Relaxed surfaces of YMnCo4 (I-4m2)

Miller indices refer to the conventional cell with roughly a = 4.8 Å, c = 7.2 Å. A slab's termination, or an adsorbate's site, needn't be the most stable one. Unless it was free, the lattice is the bulk crystal's, which may come from another functional.

A (101) slab (12 Co, 3 Mn and 3 Y atoms, net moment 31.4 μB), relaxed in r2SCAN with the first 6 atoms held:
18
Lattice="4.8087 0 0 -2.4043 4.3447 0 0 0 25.8204" pbc="T T F"
Y 2.404 1.684 11.655
Co 0 0.244 12.164
Mn 0 3.191 12.657
Co 2.404 3.279 14.136
Co 1.184 1.117 14.165
Co 3.625 1.117 14.165
Y 0 0.107 7.503
Co 0 3.011 8.311
Mn 2.404 1.607 8.742
Co 0 1.613 10.115
Co -1.214 3.828 10.117
Co 1.214 3.828 10.117
Y 0 3.356 15.668
Co 2.404 1.892 16.169
Mn 0 0.515 16.864
Co 2.404 0.506 18.004
Co -1.209 2.681 18.124
Co 1.209 2.681 18.124

A (101) slab (12 Co, 3 Mn and 3 Y atoms, net moment 31.1 μB), relaxed in r2SCAN with the first 8 atoms held:
18
Lattice="4.8087 0 0 -2.4043 4.3447 0 0 0 26.8064" pbc="T T F"
Y 2.404 1.684 11.146
Co 0 0.244 11.655
Mn 0 3.191 12.147
Co 2.404 3.279 13.627
Co 1.184 1.117 13.656
Co 3.625 1.117 13.656
Y 0 3.367 15.151
Co 2.404 1.928 15.66
Co 0 3.086 7.827
Mn 2.404 1.61 8.255
Co 0 1.616 9.544
Co -1.237 3.85 9.56
Co 1.237 3.85 9.56
Mn 0 0.537 16.26
Co 2.404 0.588 17.676
Co -1.214 2.773 17.706
Co 1.214 2.773 17.706
Y 0 0.633 19.219

A (110) slab (32 Co, 8 Mn and 8 Y atoms, net moment 82.3 μB), relaxed in r2SCAN:
48
Lattice="6.8005 0 0 0 7.2375 0 0 0 28.9009" pbc="T T F"
Mn 1.7 5.428 7.875
Co 6.064 4.66 8.595
Co 4.137 6.196 8.595
Co 2.462 0.794 8.654
Co 0.938 2.824 8.654
Y 6.56 0.235 9.043
Y 3.641 3.384 9.043
Co 0.895 4.56 10.181
Co 2.505 6.297 10.181
Co 4.169 0.876 10.251
Co 6.031 2.743 10.251
Mn 1.7 1.809 10.944
Mn 5.1 5.428 10.927
Co 2.649 4.484 11.818
Co 0.751 6.372 11.818
Co 5.952 0.917 11.856
Co 4.248 2.701 11.856
Y 0.044 3.657 12.743
Y 3.356 7.199 12.743
Co 0.829 0.925 13.573
Co 2.571 2.694 13.573
Co 4.253 4.536 13.574
Co 5.948 6.32 13.574
Mn 5.1 1.809 14.402
Mn 1.7 5.428 14.499
Co 2.547 0.917 15.327
Co 0.853 2.702 15.327
Co 5.971 4.544 15.328
Co 4.229 6.313 15.328
Y 6.757 0.038 16.158
Y 3.444 3.581 16.158
Co 0.848 4.536 17.045
Co 2.552 6.32 17.045
Co 4.151 0.865 17.083
Co 6.049 2.753 17.083
Mn 1.7 1.809 17.974
Mn 5.1 5.428 17.957
Co 5.905 0.941 18.72
Co 4.295 2.678 18.72
Co 2.631 4.494 18.65
Co 0.769 6.362 18.65
Y 0.241 3.854 19.857
Y 3.159 7.003 19.857
Co 4.338 4.413 20.247
Co 5.863 6.443 20.247
Co 0.737 1.041 20.306
Co 2.663 2.577 20.306
Mn 5.1 1.809 21.026

A (100) slab (20 Co, 5 Mn and 5 Y atoms, net moment 51.6 μB), relaxed in r2SCAN:
30
Lattice="4.8087 0 0 0 7.2375 0 0 0 27.285" pbc="T T F"
Co 0 2.973 7.815
Y 0 7.121 8.518
Mn 2.404 1.968 8.905
Co 1.213 4.553 8.982
Co 3.595 4.553 8.982
Co 2.404 6.375 9.917
Co 0 2.566 9.985
Mn 0 5.486 11.137
Co 1.212 0.829 11.158
Co 3.597 0.829 11.158
Y 2.404 3.608 11.32
Co 2.404 6.315 12.418
Co 0 2.621 12.457
Mn 2.404 1.734 13.642
Co 1.153 4.545 13.642
Co 3.656 4.545 13.642
Y 0 7.196 13.642
Co 0 2.621 14.828
Co 2.404 6.315 14.867
Y 2.404 3.608 15.965
Co 1.212 0.829 16.127
Co 3.597 0.829 16.127
Mn 0 5.486 16.148
Co 0 2.566 17.3
Co 2.404 6.375 17.367
Co 1.213 4.553 18.303
Co 3.595 4.553 18.303
Mn 2.404 1.968 18.38
Y 0 7.121 18.767
Co 0 2.973 19.47

A (001) slab (24 Co, 6 Mn and 6 Y atoms, net moment 61.8 μB), relaxed in r2SCAN with the first 16 atoms held:
36
Lattice="4.8087 0 0 0 9.6173 0 0 0 26.1562" pbc="T T F"
Co 1.22 2.404 11.269
Co 3.588 2.404 11.269
Co 1.22 7.213 11.269
Co 3.588 7.213 11.269
Mn 2.404 0 12.161
Mn 2.404 4.809 12.161
Co 0 1.184 13.054
Co 0 3.625 13.054
Co 0 5.992 13.054
Co 0 8.433 13.054
Y 2.404 2.404 13.971
Y 2.404 7.213 13.971
Co 1.184 0 14.887
Co 3.625 0 14.887
Co 1.184 4.809 14.887
Co 3.625 4.809 14.887
Co 1.153 0.003 7.897
Co 3.656 0.003 7.897
Mn 0 2.326 8.621
Mn 0 7.291 8.618
Co 2.404 1.302 9.432
Co 2.404 3.631 9.43
Co 2.404 5.981 9.424
Co 2.404 8.313 9.427
Y 0 4.811 10.32
Y 0 9.613 10.393
Mn 0 2.4 15.66
Mn 0 7.223 15.863
Co 2.404 1.282 16.604
Co 2.404 3.529 16.601
Co 2.404 5.927 16.63
Co 2.404 8.507 16.635
Y 0 0.223 17.736
Y 0 4.59 17.729
Co 1.147 7.213 18.134
Co 3.661 7.213 18.134

A (112) slab (20 Co, 5 Mn and 5 Y atoms, net moment 52.1 μB), relaxed in r2SCAN:
30
Lattice="4.9656 0 0 0 6.8005 0 0 0 27.6877" pbc="T T F"
Co 2.903 6.172 7.904
Y 2.904 3.276 8.557
Mn 0.42 5.239 8.955
Co 1.625 0.859 9.058
Co 4.188 0.862 9.052
Co 0.425 2.642 9.996
Co 2.904 5.821 10.112
Mn 2.894 1.751 11.244
Co 1.666 4.175 11.313
Co 4.155 4.175 11.307
Y 0.412 6.798 11.425
Co 0.44 2.561 12.591
Co 2.909 5.914 12.611
Co 1.71 0.83 13.835
Y 2.946 3.344 13.844
Mn 0.463 5.049 13.844
Co 4.183 0.83 13.852
Co 0.487 2.561 15.097
Co 2.983 5.914 15.077
Y 0.515 6.798 16.263
Mn 2.998 1.751 16.444
Co 1.737 4.175 16.381
Co 4.226 4.175 16.375
Co 2.988 5.821 17.576
Co 0.502 2.642 17.692
Co 1.704 0.862 18.635
Co 4.267 0.859 18.629
Mn 0.507 5.239 18.732
Y 2.989 3.276 19.131
Co 2.99 6.172 19.783

A (103) slab (20 Co, 5 Mn and 5 Y atoms, net moment 51.7 μB), relaxed in r2SCAN with the first 11 atoms held:
30
Lattice="4.8087 0 0 -2.4043 8.0698 0 0 0 25.2539" pbc="T T F"
Co 2.404 3.925 11.135
Mn 0 0.285 11.963
Co 2.404 1.743 12.23
Co -1.22 5.806 12.243
Co 1.22 5.806 12.243
Y 0 3.245 12.502
Co 0 7.697 13.291
Mn 2.404 4.057 14.119
Co 1.22 1.508 14.399
Co 3.588 1.508 14.399
Co 0 5.515 14.386
Mn 2.404 0.784 7.802
Y 2.404 3.896 7.914
Co 0 2.257 8.092
Co -1.134 6.426 8.165
Co 1.134 6.426 8.165
Co 0 0.211 8.961
Mn 0 4.574 9.797
Co 1.217 2.13 10.041
Co 3.591 2.13 10.041
Co 2.404 6.009 10.089
Y 0 7.576 10.407
Y 2.404 7.01 14.607
Co 0 3.336 15.52
Mn 0 7.735 16.264
Co 0 1.073 16.438
Co -1.18 5.253 16.468
Co 1.18 5.253 16.468
Y 2.404 2.701 17.015
Co 2.404 7.065 17.403

A (211) slab (20 Co, 5 Mn and 5 Y atoms, net moment 52 μB), relaxed in r2SCAN with the first 11 atoms held:
30
Lattice="4.9656 0 0 -2.0195 8.1746 0 0 0 24.8454" pbc="T T F"
Co 0.095 0.06 11.011
Mn 2.792 3.8 11.773
Co 0.214 2.315 12.043
Co -0.778 6.428 12.026
Co 1.705 6.396 12.011
Y 2.637 0.839 12.288
Co 0.404 4.566 13.073
Mn 0.154 0.132 13.834
Co 4.033 2.728 14.073
Co 1.55 2.761 14.088
Co 0.523 6.822 14.104
Mn 0.213 3.095 7.79
Y -1.973 8.165 7.92
Co 2.588 1.623 8.027
Co -0.77 5.583 8.042
Co 1.57 5.539 8.073
Co 2.769 3.752 8.876
Mn 0.492 7.493 9.686
Co 1.378 1.852 9.92
Co 3.918 1.885 9.912
Co 2.868 6.072 9.935
Y 0.319 4.515 10.284
Y 2.955 5.345 14.302
Co 2.698 0.952 15.195
Mn 0.488 4.708 15.875
Co -0.679 7.189 16.041
Co 1.83 7.258 16.029
Co 2.834 3.251 16.065
Y 0.283 1.651 16.575
Co 3.017 5.425 17.007

A (301) slab (28 Co, 7 Mn and 7 Y atoms, net moment 72.8 μB), relaxed in r2SCAN with the first 15 atoms held:
42
Lattice="4.8087 0 0 -2.4043 11.1192 0 0 0 26.0386" pbc="T T F"
Co 0 1.854 11.382
Co -1.22 7.442 11.369
Co 1.22 7.442 11.369
Y 2.404 10.079 11.954
Co 2.404 5.395 12.129
Mn 2.404 0.727 12.345
Co 1.184 3.389 12.934
Co 3.625 3.389 12.934
Co 0 8.92 12.947
Y 0 6.026 13.519
Co 0 1.342 13.694
Mn 2.404 7.793 13.91
Co 2.404 4.867 14.512
Co -1.184 10.455 14.499
Co 1.184 10.455 14.499
Mn 2.404 1.837 7.827
Co 0 10.124 8.367
Co 1.216 4.392 8.479
Co 3.593 4.392 8.479
Y 0 7.077 8.573
Co 0 2.391 8.965
Mn 2.404 8.984 9.281
Co 1.182 0.396 9.708
Co 3.627 0.396 9.708
Co 2.404 6.018 9.78
Y 2.404 2.999 10.461
Co 0 9.413 10.509
Mn 0 4.892 10.737
Y 2.404 2.001 15.025
Co 0 8.441 15.291
Mn 0 3.781 15.523
Co 0 0.742 16.061
Co -1.237 6.337 16.126
Co 1.237 6.337 16.126
Co 2.404 4.35 16.837
Y 2.404 9.021 16.821
Mn 0 10.989 17.039
Co 1.221 2.435 17.513
Co 3.587 2.435 17.513
Co 0 7.707 17.462
Co 0 0.648 18.281
Y 0 4.859 18.34

A (213) slab (28 Co, 7 Mn and 7 Y atoms, net moment 72.6 μB), relaxed in r2SCAN with the first 16 atoms held:
42
Lattice="4.9656 0 0 2.3284 10.4974 0 0 0 26.3384" pbc="T T F"
Co 6.361 6.841 11.442
Co 5.179 1.613 11.467
Co 3.879 6.833 11.477
Y 2.637 9.327 12.065
Co 2.732 4.918 12.267
Mn 2.792 0.482 12.466
Co 4.033 2.952 13.048
Co 1.55 2.943 13.082
Co 5.179 8.221 13.072
Y 5.274 5.438 13.67
Co 0.404 1.029 13.873
Mn 2.792 7.09 14.071
Co 2.851 4.332 14.677
Co 4.033 9.56 14.653
Co 6.516 9.552 14.687
Y 2.946 1.549 15.275
Mn 2.661 1.612 7.875
Co 5.054 9.442 8.401
Co 1.438 4.021 8.511
Co 3.849 4.025 8.519
Y 5.085 6.578 8.551
Co 5.152 2.118 9.035
Mn 2.59 8.353 9.312
Co 1.444 0.202 9.807
Co 3.983 0.213 9.828
Co 2.63 5.603 9.818
Y 2.658 2.709 10.534
Co 5.099 8.724 10.606
Mn 5.128 4.485 10.793
Co 5.314 7.691 15.49
Mn 5.422 3.242 15.759
Co 0.473 0.355 16.276
Co 1.638 5.594 16.289
Co 4.096 5.593 16.296
Y 2.853 8.076 17.048
Co 2.906 3.762 17.146
Mn 5.324 9.932 17.328
Co 5.345 6.961 17.643
Co 1.746 1.86 17.796
Co 4.132 1.871 17.799
Co 0.445 0.146 18.513
Y 5.407 4.202 18.622

A (114) slab (28 Co, 7 Mn and 7 Y atoms, net moment 71.9 μB), relaxed in r2SCAN with the first 15 atoms held:
42
Lattice="6.8005 0 0 3.4002 7.7033 0 0 0 26.0864" pbc="T T F"
Co 7.638 6.71 11.239
Co 5.963 2.87 11.261
Mn 8.501 4.051 11.643
Co 0.837 1.392 12.047
Co 5.963 5.232 12.026
Y 3.4 6.402 12.442
Co 4.237 3.708 12.837
Co 5.963 7.571 12.858
Mn 5.1 1.049 13.241
Co 2.563 2.23 13.623
Co 7.638 6.093 13.645
Y 6.8 3.4 14.039
Co 0.837 0.706 14.434
Co 2.563 4.57 14.455
Mn 5.1 5.751 14.838
Y 6.746 0.09 7.666
Co 2.56 1.218 8.313
Co 4.089 4.988 8.289
Mn 4.971 2.45 8.689
Y 6.909 4.829 8.892
Co 2.539 3.528 9.001
Co 7.651 7.578 9
Co 7.602 2.068 9.59
Co 9.349 5.975 9.688
Mn 5.092 7.071 10.045
Co 5.984 0.596 10.466
Co 4.339 4.455 10.469
Y 3.359 1.715 10.94
Co 4.205 3.119 15.243
Co 9.424 6.871 15.267
Y 3.41 0.407 15.56
Co 6.038 1.516 16.072
Co 7.745 5.342 16.059
Mn 1.625 2.696 16.523
Co 0.789 0.013 16.835
Co 5.941 3.799 16.78
Co 4.214 2.262 17.46
Y 3.539 5.01 17.535
Co 6.051 6.381 17.495
Mn 8.471 7.461 17.86
Co 2.56 0.872 18.238
Co 7.457 4.728 18.198

A (310) slab (28 Co, 7 Mn and 7 Y atoms, net moment 72.4 μB), relaxed in r2SCAN with the first 15 atoms held:
42
Lattice="7.2375 0 0 -3.6187 7.6031 0 0 0 25.57" pbc="T T F"
Mn 5.428 0.76 11.077
Co -0.917 3.416 11.44
Co -2.702 7.206 11.463
Y 0 6.083 11.838
Co 2.702 1.146 12.235
Co 4.536 4.959 12.212
Mn 1.809 3.802 12.598
Co 4.536 2.644 12.984
Co 2.702 6.457 12.961
Y 0 1.521 13.358
Co 4.536 0.398 13.733
Co -0.917 4.188 13.756
Mn -1.809 6.843 14.118
Co 2.702 1.895 14.481
Co 0.917 5.685 14.504
Co 4.418 3.473 7.766
Co -0.632 7.339 7.815
Mn 1.936 2.354 8.17
Y 7.178 0.004 8.531
Co 2.717 4.906 8.484
Co 4.536 1.288 8.578
Co -0.874 2.68 9.149
Co 0.97 6.418 9.182
Mn -1.67 5.296 9.422
Co 2.626 0.363 9.909
Co 0.837 4.126 9.855
Y 3.622 3.117 10.378
Co 0.888 1.892 10.632
Co 2.716 5.806 10.683
Y 3.661 4.562 14.788
Co 0.911 3.453 15.267
Co 2.642 7.25 15.257
Mn 5.452 2.271 15.68
Co 0.941 1.118 16.014
Co -0.878 4.905 16.053
Y 3.546 0.033 16.699
Co 2.748 2.784 16.652
Co -2.658 6.364 16.718
Mn 1.97 5.336 16.947
Co 4.578 4.059 17.339
Co 6.498 0.281 17.382
Y 0.13 3.026 17.942

A (111) slab (28 Co, 7 Mn and 7 Y atoms, net moment 72.5 μB), relaxed in r2SCAN with the first 15 atoms held:
42
Lattice="6.8005 0 0 -3.4002 7.9964 0 0 0 25.7035" pbc="T T F"
Co 4.237 1.356 11.119
Co 2.563 5.365 11.095
Mn -1.7 4.19 11.497
Co 2.563 3.015 11.898
Co -2.563 7.024 11.875
Y 0 1.829 12.266
Co 2.563 0.644 12.634
Co 0.837 4.631 12.658
Mn 1.7 7.465 13.036
Co 4.237 2.303 13.414
Co -0.837 6.291 13.437
Y 3.4 5.105 13.805
Co -0.837 3.919 14.173
Co -2.563 7.906 14.196
Mn 1.7 2.744 14.574
Y -0.068 0.179 7.622
Co 0.653 3.106 8.21
Co -0.833 6.99 8.215
Mn 1.593 5.707 8.604
Co 4.232 0.414 8.935
Y 3.506 3.269 8.871
Co -0.861 4.632 8.921
Co -2.597 6.14 9.471
Co -0.861 2.1 9.578
Mn 1.692 0.953 9.952
Co 0.933 3.741 10.346
Co 2.597 7.716 10.345
Y -0.043 6.554 10.808
Co 6.014 1.559 15.015
Co 0.777 5.498 15.009
Y 3.393 0.313 15.292
Co 4.344 3.156 15.755
Co 2.649 7.15 15.787
Mn -1.794 5.965 16.245
Co 0.767 0.75 16.539
Co 2.575 4.785 16.474
Co 0.852 6.437 17.116
Co 2.631 2.161 17.152
Y 0.139 3.573 17.17
Mn 5.076 1.109 17.511
Co 4.029 3.782 17.892
Co -0.791 7.975 17.903
